Relaxed structures from a DFT study of the reaction O-Hf(OMe)3* + H2S → O-Hf(OMe)2(SH)* + MeOH (co-reactant's ligand exchange; following O-H* + Hf(OMe)4 → O-Hf(OMe)3* + MeOH; the grafted Hf is bonded to one O and one OH of the surface) on α-cristobalite SiO2(101) with 4.9 single silanols per nm²

They can include metastable forms and reference structures, such as a clean host or a free molecule. Learned potentials proposed many of the starting structures, and made any amorphous part.

A slab (C2H22HfO66SSi32), relaxed in r2SCAN+rVV10 with the first 40 atoms held:
124
Lattice="12.8567 0 0 -2.0524 12.6918 0 0 0 25" pbc="T T F"
H 7.08 2.814 6
H 3.353 5.987 6
H -0.375 9.16 6
H 8.755 12.333 6
H 1.73 0.184 6.474
H 10.859 3.357 6.474
H 7.132 6.53 6.474
H 3.405 9.703 6.474
O 5.86 1.102 7.332
O 2.133 4.275 7.332
O 11.262 7.448 7.332
O 7.535 10.621 7.332
Si 6.589 2.542 7.355
Si 2.862 5.715 7.355
Si -0.866 8.888 7.355
Si 8.264 12.061 7.355
Si 2.254 0.295 7.843
O 9.267 0.518 7.774
Si 11.383 3.467 7.843
O 5.539 3.691 7.774
Si 7.656 6.64 7.843
O 1.812 6.864 7.774
Si 3.929 9.813 7.843
O 10.941 10.037 7.774
O 0 2.816 7.898
O 9.129 5.989 7.898
O 5.402 9.162 7.898
O 1.675 12.335 7.898
Si 5.232 0.017 8.345
O 2.383 1.84 8.29
Si 1.505 3.19 8.345
O 11.512 5.013 8.29
Si 10.634 6.363 8.345
O 7.785 8.186 8.29
Si 6.907 9.536 8.345
O 4.058 11.358 8.29
O 7.806 2.577 8.414
O 4.078 5.75 8.414
O 0.351 8.923 8.414
O 9.481 12.096 8.414
Si 1.645 8.062 8.845
Si 9.106 1.719 8.855
O 10.407 2.674 8.865
Si 5.378 4.896 8.856
O 6.683 5.847 8.863
O 2.952 9.015 8.866
Si 10.782 11.238 8.851
O -0.775 12.196 8.862
O 5.236 0.666 9.823
O 1.538 3.826 9.826
O 10.641 6.999 9.827
O 6.951 10.165 9.83
O 1.405 7.442 10.314
O 10.606 10.658 10.345
O 8.922 1.143 10.358
O 5.19 4.367 10.372
O 0.073 2.16 11.227
O 5.517 8.474 11.229
O 1.759 11.685 11.247
Si 4.578 0.415 11.273
Si 0.865 3.572 11.265
O 9.227 5.328 11.274
Si 9.999 6.755 11.283
Si 6.309 9.885 11.277
O -0.155 4.778 11.598
O 8.979 7.954 11.64
O 5.269 11.084 11.613
O 3.584 1.621 11.658
Si 1.922 7.648 11.83
Si 9.412 1.343 11.892
Si 5.661 4.561 11.911
Si -1.75 10.869 11.873
O 3.394 7.004 12
O 10.884 0.741 12.137
O 7.13 3.936 12.138
O -0.286 10.237 12.107
O 2.081 9.213 12.168
O -1.628 12.438 12.238
O 9.49 2.901 12.293
Si 4.896 7.476 12.346
O 5.783 0.423 12.364
Si 12.437 1.113 12.368
O 2.009 3.577 12.405
Si 8.678 4.295 12.401
O 5.766 6.113 12.364
O 11.176 6.775 12.389
O 7.448 9.906 12.418
Si 1.269 10.599 12.359
Si 5.038 12.248 12.699
O 8.369 0.524 12.838
Si 3.348 2.758 12.8
O 4.618 3.76 12.847
Si -0.375 5.897 12.75
O 0.906 6.884 12.831
Si 8.805 9.088 12.793
O 10.043 10.123 12.827
O 5.013 8.331 13.729
O -0.192 1.789 13.834
O 1.613 11.18 13.809
O 8.849 4.956 13.876
O 4.678 11.484 14.139
H 0.703 1.722 14.195
O 3.039 2.115 14.248
H 9.753 5.057 14.203
O -0.719 5.178 14.168
H 4.983 10.56 14.162
H -0.358 4.297 14.319
O 8.705 8.435 14.266
H 8.281 7.576 14.351
H 6.257 2.274 14.462
H 4.448 8.181 14.5
H 3.768 1.672 14.738
O 5.157 0.814 15.424
C 6.239 1.728 15.409
Hf 2.644 11.603 15.415
H 7.194 1.209 15.529
H 6.125 2.446 16.224
H 5.057 9.945 16.269
S 3.772 9.639 16.516
O 1.227 11.591 16.655
H -0.723 11.044 16.964
C 0.14 11.427 17.516
H -0.128 12.385 17.971
H 0.394 10.72 18.309

A slab (C2H22HfO66SSi32), relaxed in r2SCAN+rVV10 with the first 40 atoms held:
124
Lattice="12.8567 0 0 -2.0524 12.6918 0 0 0 25" pbc="T T F"
H 7.08 2.814 6
H 3.353 5.987 6
H -0.375 9.16 6
H 8.755 12.333 6
H 1.73 0.184 6.474
H 10.859 3.357 6.474
H 7.132 6.53 6.474
H 3.405 9.703 6.474
O 5.86 1.102 7.332
O 2.133 4.275 7.332
O 11.262 7.448 7.332
O 7.535 10.621 7.332
Si 6.589 2.542 7.355
Si 2.862 5.715 7.355
Si -0.866 8.888 7.355
Si 8.264 12.061 7.355
Si 2.254 0.294 7.843
O 9.266 0.518 7.774
Si 11.383 3.467 7.843
O 5.539 3.691 7.774
Si 7.656 6.64 7.843
O 1.812 6.864 7.774
Si 3.929 9.813 7.843
O 10.942 10.037 7.774
O 0 2.816 7.898
O 9.129 5.989 7.898
O 5.402 9.162 7.898
O 1.675 12.335 7.898
Si 5.232 0.017 8.345
O 2.383 1.84 8.29
Si 1.505 3.19 8.345
O 11.512 5.013 8.29
Si 10.634 6.363 8.345
O 7.785 8.186 8.29
Si 6.907 9.536 8.345
O 4.058 11.358 8.29
O 7.806 2.577 8.414
O 4.078 5.75 8.414
O 0.351 8.923 8.414
O 9.48 12.096 8.414
Si 1.648 8.062 8.847
Si 9.108 1.72 8.85
O 10.408 2.677 8.864
Si 5.376 4.892 8.853
O 6.679 5.848 8.864
O 2.951 9.02 8.865
Si 10.782 11.238 8.851
O -0.775 12.196 8.862
O 5.236 0.668 9.826
O 1.533 3.845 9.815
O 10.633 7.01 9.824
O 6.932 10.157 9.834
O 5.183 4.317 10.35
O 1.44 7.452 10.325
O 10.608 10.658 10.347
O 8.941 1.139 10.352
O 0.082 2.196 11.238
Si 4.57 0.443 11.276
Si 0.867 3.613 11.259
O 9.197 5.388 11.294
Si 9.989 6.8 11.288
O 5.458 8.542 11.309
Si 6.287 9.926 11.289
O 1.749 11.713 11.257
O -0.151 4.82 11.592
O 8.989 8.02 11.637
O 5.284 11.164 11.602
O 3.577 1.651 11.656
Si 1.949 7.667 11.845
Si 9.447 1.385 11.872
Si 5.683 4.535 11.877
Si -1.744 10.887 11.871
O 10.905 0.76 12.145
O 7.146 3.892 12.092
O 3.412 7.028 12.062
O -0.284 10.245 12.113
O 9.547 2.951 12.225
O 5.819 6.101 12.241
O 2.1 9.24 12.173
O -1.608 12.459 12.21
O 5.765 0.454 12.382
Si 12.46 1.134 12.37
O 2.026 3.636 12.382
Si 8.677 4.306 12.387
O 11.174 6.813 12.386
Si 4.939 7.445 12.395
O 7.439 9.967 12.42
Si 1.269 10.616 12.357
Si -0.376 5.938 12.746
Si 5.059 12.33 12.683
O 8.382 0.611 12.832
Si 3.349 2.798 12.79
O 4.637 3.774 12.848
O 0.905 6.926 12.834
Si 8.794 9.145 12.796
O 10.049 10.159 12.841
O -0.156 1.786 13.842
O 1.613 11.198 13.814
O 8.805 4.907 13.885
O 5.189 7.996 13.892
H 0.753 1.758 14.174
O 2.975 2.164 14.229
H 9.69 5.097 14.216
O -0.711 5.223 14.167
O 4.728 11.617 14.153
H -0.337 4.351 14.33
O 8.662 8.504 14.272
H 7.92 7.912 14.427
H 4.612 8.624 14.371
H 5.359 10.961 14.481
H 3.665 1.792 14.815
H 6.238 1.238 15.402
Hf 2.751 11.259 15.397
O 3.89 9.65 15.664
S 5.223 0.901 16.215
H 3.591 7.701 16.294
C 3.879 8.673 16.701
O 1.504 10.947 16.77
H 4.879 8.587 17.132
H -0.494 10.743 17.177
H 3.174 8.949 17.488
C 0.464 10.809 17.697
H 0.608 9.902 18.29
H 0.448 11.67 18.368

A slab (C2H22HfO66SSi32), relaxed in r2SCAN+rVV10 with the first 40 atoms held:
124
Lattice="12.8567 0 0 -2.0524 12.6918 0 0 0 25" pbc="T T F"
H 7.08 2.814 6
H 3.353 5.987 6
H -0.375 9.16 6
H 8.755 12.333 6
H 1.73 0.184 6.474
H 10.859 3.357 6.474
H 7.132 6.53 6.474
H 3.405 9.703 6.474
O 5.86 1.102 7.332
O 2.133 4.275 7.332
O 11.262 7.448 7.332
O 7.535 10.621 7.332
Si 6.589 2.542 7.355
Si 2.862 5.715 7.355
Si -0.866 8.888 7.355
Si 8.264 12.061 7.355
Si 2.254 0.294 7.843
O 9.266 0.518 7.774
Si 11.383 3.467 7.843
O 5.539 3.691 7.774
Si 7.656 6.64 7.843
O 1.812 6.864 7.774
Si 3.929 9.813 7.843
O 10.942 10.037 7.774
O 0 2.816 7.898
O 9.129 5.989 7.898
O 5.402 9.162 7.898
O 1.675 12.335 7.898
Si 5.232 0.017 8.345
O 2.383 1.84 8.29
Si 1.505 3.19 8.345
O 11.512 5.013 8.29
Si 10.634 6.363 8.345
O 7.785 8.186 8.29
Si 6.907 9.536 8.345
O 4.058 11.358 8.29
O 7.806 2.577 8.414
O 4.078 5.75 8.414
O 0.351 8.923 8.414
O 9.48 12.096 8.414
Si 1.646 8.062 8.847
Si 9.106 1.718 8.854
O 10.407 2.674 8.865
Si 5.378 4.895 8.854
O 6.682 5.847 8.863
O 2.952 9.016 8.866
Si 10.781 11.238 8.85
O -0.775 12.196 8.862
O 5.241 0.667 9.823
O 1.539 3.827 9.825
O 10.636 6.995 9.83
O 6.949 10.17 9.828
O 1.42 7.45 10.322
O 10.599 10.659 10.344
O 8.924 1.137 10.355
O 5.185 4.354 10.365
O 0.073 2.162 11.225
O 5.527 8.469 11.222
O 1.764 11.681 11.235
Si 4.581 0.412 11.271
Si 0.867 3.574 11.264
O 9.229 5.332 11.295
Si 10.001 6.758 11.293
Si 6.31 9.884 11.275
O -0.149 4.78 11.6
O 5.265 11.077 11.619
O 3.585 1.615 11.661
O 8.986 7.961 11.652
Si 1.934 7.655 11.84
Si 9.417 1.337 11.887
Si 5.667 4.546 11.9
Si -1.747 10.87 11.867
O 3.407 7.015 12.021
O 10.889 0.733 12.133
O 7.133 3.912 12.118
O -0.284 10.232 12.089
O 2.087 9.219 12.186
O -1.619 12.439 12.232
O 9.499 2.896 12.283
O 5.78 6.099 12.341
Si 4.92 7.467 12.345
O 5.781 0.413 12.369
Si 12.441 1.111 12.364
O 2.013 3.575 12.403
Si 8.676 4.282 12.404
O 11.186 6.78 12.391
O 7.451 9.914 12.413
Si 1.266 10.603 12.351
Si 5.041 12.244 12.702
O 8.373 0.52 12.834
Si 3.35 2.755 12.799
O 4.623 3.754 12.844
Si -0.367 5.9 12.753
O 0.915 6.887 12.834
Si 8.808 9.102 12.799
O 10.054 10.126 12.83
O 5.09 8.3 13.733
O -0.189 1.785 13.832
O 1.583 11.209 13.799
O 8.817 4.914 13.892
H 0.707 1.722 14.19
O 3.042 2.119 14.25
H 9.71 5.076 14.219
O -0.701 5.181 14.172
H 5.071 10.605 14.221
O 4.682 11.493 14.151
H -0.364 4.289 14.308
O 8.711 8.472 14.282
H 8.083 7.761 14.429
H 6.279 2.28 14.451
H 4.525 8.186 14.51
H 3.777 1.681 14.736
O 5.161 0.827 15.403
C 6.248 1.735 15.399
Hf 2.622 11.622 15.4
H 7.197 1.209 15.531
H 6.129 2.454 16.212
S 3.861 9.678 16.395
O 1.229 11.638 16.669
H -0.758 11.201 16.917
H 2.822 9.239 17.123
C 0.095 11.585 17.482
H -0.147 12.583 17.857
H 0.276 10.927 18.337
